Relaxed surfaces of CuSiAsS (R3m)

Miller indices refer to the conventional cell with roughly a = 3.7 Å, c = 18.5 Å. A slab's termination, or an adsorbate's site, needn't be the most stable one. Unless it was free, the lattice is the bulk crystal's, which may come from another functional.

A (0001) slab (3 As, 3 Cu, 3 S and 3 Si atoms), relaxed in r2SCAN+rVV10 with the first 4 atoms held:
12
Lattice="3.7611 0 0 -1.8805 3.2572 0 0 0 30.1936" pbc="T T F"
Cu 0 2.171 13.215
S 0 0 13.857
Si 0 0 15.961
As 1.881 1.086 16.979
Cu 0 0 7.596
S 1.881 1.086 7.676
Si 1.881 1.086 9.843
As 0 2.171 10.839
Cu 1.881 1.086 19.389
S 0 2.171 19.994
Si 0 2.171 22.141
As 0 0 23.171

A (11-20) slab (7 As, 7 Cu, 7 S and 7 Si atoms), relaxed in r2SCAN+rVV10:
28
Lattice="6.517 0 0 -2.1706 6.1421 0 0 0 25.4232" pbc="T T F"
S 0.022 2.116 6.732
As 1.916 5.395 6.898
Cu 6.16 0.102 7.61
Si 1.533 3.229 7.617
Cu -0.761 2.986 8.707
As 3.29 2.274 8.928
Si 0.88 6.016 8.882
S -1.11 5.254 8.983
Cu 0.067 0.004 10.812
S 0.03 2.276 10.794
Si 2.031 2.995 10.846
As 2.161 5.382 10.823
As 3.321 2.273 12.712
Cu -0.937 3.075 12.712
S -1.134 5.35 12.712
Si 0.862 6.026 12.712
Cu 0.067 0.004 14.611
S 0.03 2.276 14.629
Si 2.031 2.995 14.577
As 2.161 5.382 14.6
S -1.11 5.254 16.441
As 3.29 2.274 16.495
Si 0.88 6.016 16.541
Cu -0.761 2.986 16.716
Cu 6.16 0.102 17.814
Si 1.533 3.229 17.806
As 1.916 5.395 18.525
S 0.022 2.116 18.692

A (01-18) slab (7 As, 7 Cu, 7 S and 7 Si atoms), relaxed in r2SCAN+rVV10 with the first 14 atoms held:
28
Lattice="3.7611 0 0 0 10.6395 0 0 0 27.3479" pbc="T T F"
S 0 9.264 10.832
As 0 3.973 10.872
Cu 1.881 8.006 10.934
Si 0 10.479 12.549
S 1.881 6.605 12.713
As 1.881 1.314 12.753
Cu 0 5.347 12.816
Si 1.881 7.82 14.43
S 0 3.946 14.594
As 0 9.294 14.635
Cu 1.881 2.688 14.697
Si 0 5.161 16.312
S 1.881 1.287 16.476
As 1.881 6.635 16.516
S 0 4.164 7.07
Cu 1.881 3.153 7.594
S 1.881 1.34 8.881
Si 0 5.366 8.851
As 1.881 6.779 8.891
Cu 0 0.324 9.446
Si 1.881 2.534 10.695
Cu 0 0.013 16.611
Cu 1.881 8.398 18.009
Si 1.881 2.586 18.161
As 0 4.055 18.416
S 0 9.373 18.516
Si 0 0.135 20.133
As 1.881 1.557 20.34

A (01-15) slab (6 As, 6 Cu, 6 S and 6 Si atoms), relaxed in r2SCAN+rVV10 with the first 8 atoms held:
24
Lattice="3.7611 0 0 1.8805 8.1992 0 0 0 27.7376" pbc="T T F"
S 3.761 0.803 11.952
Cu 3.761 7.801 12.34
As 1.881 3.861 13.205
Si 3.761 2.379 13.345
S 3.761 6.846 14.393
Cu 1.881 5.645 14.781
As 3.761 1.705 15.646
Si 1.881 0.223 15.786
S 3.761 5.22 7.044
Cu 1.881 4.347 7.821
As 3.761 0.039 8.141
Si 3.761 6.85 8.438
S 1.881 2.955 9.546
Cu 3.761 1.683 9.848
As 3.761 6.043 10.737
Si 1.881 4.589 10.919
S 1.881 4.711 16.873
Cu 3.761 3.473 17.276
As 3.761 7.743 18.062
Si 1.881 6.279 18.298
Cu 1.881 1.599 19.126
S 3.761 2.67 19.42
As 1.881 5.796 20.62
Si 3.761 4.338 20.781
